Relaxed structures: P63/mcm Nb5N6(0001) on Fm-3m Cu(111)

3 cells of Nb5N6(0001) on 13 of Cu(111), with [01-10] along [3-41]; the film is strained by +1.0% and +1.0% in the plane and −0.6% along its normal. The learned potential PET-MAD placed the film on the substrate, for up to three pairs of terminations. DFT then relaxed up to 6 Å on each side of the interface, with the rest of the substrate held and the rest of the film rigid, and the same atoms of each slab alone.

The interface (78 Cu, 54 N and 45 Nb atoms), relaxed in r2SCAN+rVV10:
177
Lattice="-2.5239 8.7432 0 -6.3098 -6.5574 0 0 0 40.32" pbc="T T F"
Cu -6.309 -3.648 6.524
Cu -3.785 -3.648 6.524
Cu -7.571 -1.462 6.524
Cu -5.047 -1.462 6.524
Cu -2.523 -1.462 6.524
Cu -6.309 0.724 6.524
Cu -3.785 0.724 6.524
Cu -1.261 0.724 6.524
Cu -7.571 2.909 6.524
Cu -5.047 2.909 6.524
Cu -2.523 2.909 6.524
Cu -3.785 5.095 6.524
Cu -2.523 7.281 6.524
Cu -6.31 -5.106 8.552
Cu -5.048 -2.92 8.552
Cu -6.31 -0.734 8.552
Cu -3.786 -0.734 8.552
Cu -1.262 -0.734 8.552
Cu -7.572 1.452 8.552
Cu -5.048 1.452 8.552
Cu -2.524 1.452 8.552
Cu -6.31 3.638 8.552
Cu -3.786 3.638 8.552
Cu -1.262 3.638 8.552
Cu -5.048 5.823 8.552
Cu -2.524 5.823 8.552
Cu -5.043 -4.369 10.584
Cu -6.305 -2.184 10.584
Cu -3.781 -2.184 10.584
Cu -7.567 0.002 10.584
Cu -5.043 0.002 10.584
Cu -2.519 0.002 10.584
Cu -8.829 2.188 10.584
Cu -6.305 2.188 10.584
Cu -3.781 2.188 10.584
Cu -1.257 2.188 10.584
Cu -5.043 4.374 10.584
Cu -2.519 4.374 10.584
Cu -3.781 6.559 10.584
Cu -6.319 -3.627 12.637
Cu -3.791 -3.623 12.638
Cu -7.577 -1.435 12.633
Cu -5.048 -1.442 12.636
Cu -2.523 -1.431 12.646
Cu -6.315 0.745 12.64
Cu -3.795 0.75 12.626
Cu -1.263 0.739 12.648
Cu -7.57 2.937 12.625
Cu -5.051 2.933 12.641
Cu -2.526 2.933 12.638
Cu -3.789 5.114 12.629
Cu -2.536 7.305 12.646
Cu -6.302 -5.075 14.679
Cu -5.081 -2.882 14.68
Cu -6.309 -0.701 14.675
Cu -3.802 -0.662 14.677
Cu -1.278 -0.688 14.747
Cu -7.597 1.512 14.656
Cu -5.064 1.498 14.688
Cu -2.544 1.485 14.662
Cu -6.324 3.689 14.69
Cu -3.8 3.681 14.688
Cu -1.277 3.705 14.671
Cu -5.049 5.871 14.656
Cu -2.562 5.86 14.685
Cu -3.779 -2.111 16.623
Cu -7.585 0.043 16.622
Cu -1.23 2.228 16.623
Cu -6.296 2.237 16.727
Cu -3.771 2.239 16.733
Cu -5.043 4.428 16.732
Cu -6.278 -6.508 16.82
Cu -5.027 -4.303 16.786
Cu -6.303 -2.135 16.805
Cu -5.062 0.059 16.785
Cu -2.523 0.068 16.817
Cu -2.508 4.407 16.783
Cu -3.789 6.597 16.822
Nb -3.348 -2.851 19.04
Nb -7.131 0.79 19.041
Nb -2.082 2.254 19.039
N -2.467 0.629 20.049
N -8.345 1.936 20.05
N -6.802 -3.827 20.065
N -4.559 -1.711 20.062
N -7.51 -0.826 20.064
N -5.536 1.269 20.059
N -3.296 3.397 20.057
N -6.255 4.27 20.056
N -4.274 6.371 20.052
Nb -2.93 -1.085 21.349
Nb -0.763 1.007 21.349
Nb -6.717 2.558 21.349
Nb -4.547 4.649 21.348
Nb -5.083 -3.373 21.357
Nb -5.809 -0.45 21.354
Nb -3.821 1.727 21.351
Nb -1.67 4.015 21.354
Nb -2.56 6.829 21.353
N -6.732 -3.802 22.678
N -4.601 -1.657 22.677
N -7.522 -0.893 22.684
N -2.474 0.564 22.679
N -5.47 1.301 22.677
N -8.388 1.985 22.673
N -3.341 3.443 22.676
N -6.258 4.207 22.682
N -4.209 6.399 22.674
Nb -3.342 -2.839 23.834
Nb -7.129 0.804 23.833
Nb -2.081 2.26 23.832
Nb -6.277 -2.123 23.933
Nb -1.227 -0.665 23.929
Nb -5.014 2.977 23.931
N -5.002 -3.289 25.163
N -2.889 -1.188 25.163
N -5.914 -0.428 25.161
N -0.866 1.03 25.161
N -3.74 1.811 25.163
N -6.675 2.455 25.163
N -1.628 3.912 25.163
N -4.652 4.673 25.161
N -2.478 6.911 25.163
Nb -6.667 -3.846 26.484
Nb -4.599 -1.589 26.485
Nb -7.587 -0.926 26.485
Nb -2.539 0.531 26.485
Nb -5.406 1.254 26.484
Nb -8.385 2.054 26.485
Nb -3.337 3.512 26.485
Nb -6.325 4.174 26.485
Nb -4.144 6.354 26.484
N -5 -3.285 27.808
N -2.889 -1.19 27.807
N -5.913 -0.429 27.808
N -0.865 1.029 27.808
N -3.738 1.815 27.808
N -6.675 2.453 27.807
N -1.627 3.91 27.807
N -4.651 4.672 27.808
N -2.476 6.915 27.808
Nb -3.336 -2.85 29.073
Nb -6.283 -2.124 29.071
Nb -1.235 -0.667 29.071
Nb -7.122 0.793 29.073
Nb -2.074 2.25 29.073
Nb -5.021 2.976 29.071
N -6.739 -3.8 30.336
N -4.597 -1.677 30.334
N -7.507 -0.885 30.334
N -2.459 0.572 30.334
N -5.477 1.3 30.336
N -8.383 1.966 30.334
N -3.335 3.424 30.334
N -6.245 4.215 30.334
N -4.216 6.4 30.336
Nb -5.072 -3.365 31.642
Nb -2.915 -1.088 31.641
Nb -5.806 -0.452 31.642
Nb -0.758 1.005 31.642
Nb -3.811 1.735 31.642
Nb -6.7 2.555 31.641
Nb -1.653 4.013 31.641
Nb -4.544 4.648 31.642
Nb -2.549 6.835 31.642
N -6.767 -3.827 32.984
N -4.559 -1.687 32.987
N -7.517 -0.848 32.98
N -2.469 0.609 32.98
N -5.505 1.273 32.984
N -8.345 1.956 32.987
N -3.297 3.413 32.987
N -6.255 4.252 32.98
N -4.243 6.373 32.984
Nb -3.336 -2.853 33.86
Nb -7.122 0.79 33.86
Nb -2.074 2.247 33.86

The strained slab of P63/mcm Nb5N6(0001) alone (54 N and 45 Nb atoms), relaxed in r2SCAN+rVV10:
99
Lattice="-2.5239 8.7432 0 -6.3098 -6.5574 0 0 0 28" pbc="T T F"
Nb -3.345 -2.854 6.616
Nb -7.131 0.789 6.616
Nb -2.083 2.246 6.616
N -6.777 -3.829 7.519
N -4.573 -1.696 7.52
N -7.521 -0.854 7.518
N -2.473 0.603 7.518
N -5.515 1.271 7.519
N -8.359 1.947 7.52
N -3.311 3.404 7.52
N -6.259 4.246 7.518
N -4.253 6.371 7.519
Nb -5.092 -3.378 8.858
Nb -2.931 -1.082 8.853
Nb -5.81 -0.459 8.855
Nb -0.762 0.999 8.855
Nb -3.83 1.722 8.858
Nb -6.717 2.561 8.853
Nb -1.669 4.018 8.853
Nb -4.548 4.642 8.855
Nb -2.568 6.822 8.858
N -6.751 -3.799 10.167
N -4.598 -1.673 10.166
N -7.516 -0.88 10.172
N -2.468 0.577 10.172
N -5.489 1.301 10.167
N -8.384 1.97 10.166
N -3.336 3.427 10.166
N -6.254 4.22 10.172
N -4.227 6.401 10.167
Nb -3.343 -2.833 11.38
Nb -7.128 0.81 11.38
Nb -2.081 2.268 11.38
Nb -6.282 -2.116 11.451
Nb -1.234 -0.658 11.451
Nb -5.02 2.985 11.451
N -5.008 -3.287 12.678
N -2.896 -1.187 12.677
N -5.92 -0.426 12.675
N -0.872 1.031 12.675
N -3.746 1.813 12.678
N -6.681 2.456 12.677
N -1.634 3.914 12.677
N -4.658 4.674 12.675
N -2.484 6.913 12.678
Nb -6.673 -3.845 13.999
Nb -4.605 -1.587 14
Nb -7.593 -0.925 14
Nb -2.545 0.532 14
Nb -5.412 1.255 13.999
Nb -8.391 2.056 14
Nb -3.343 3.513 14
Nb -6.331 4.175 14
Nb -4.149 6.355 13.999
N -5.006 -3.284 15.322
N -2.895 -1.188 15.322
N -5.919 -0.427 15.323
N -0.871 1.03 15.323
N -3.744 1.816 15.322
N -6.681 2.455 15.322
N -1.633 3.912 15.322
N -4.657 4.673 15.323
N -2.482 6.916 15.322
Nb -3.342 -2.849 16.587
Nb -6.289 -2.122 16.585
Nb -1.241 -0.665 16.585
Nb -7.128 0.794 16.587
Nb -2.08 2.251 16.587
Nb -5.027 2.978 16.585
N -4.603 -1.675 17.849
N -7.513 -0.884 17.848
N -2.465 0.574 17.848
N -8.389 1.968 17.849
N -3.341 3.425 17.849
N -6.251 4.216 17.848
N -6.745 -3.799 17.851
N -5.483 1.301 17.851
N -4.221 6.401 17.851
Nb -5.079 -3.364 19.156
Nb -2.921 -1.086 19.156
Nb -5.812 -0.451 19.157
Nb -0.764 1.006 19.157
Nb -3.817 1.737 19.156
Nb -6.707 2.557 19.156
Nb -1.659 4.014 19.156
Nb -4.55 4.649 19.157
Nb -2.555 6.837 19.156
N -6.773 -3.826 20.498
N -4.565 -1.686 20.502
N -7.523 -0.846 20.495
N -2.475 0.611 20.495
N -5.511 1.274 20.498
N -8.351 1.957 20.502
N -3.303 3.414 20.502
N -6.261 4.254 20.495
N -4.249 6.374 20.498
Nb -3.342 -2.851 21.375
Nb -7.128 0.792 21.375
Nb -2.08 2.249 21.375
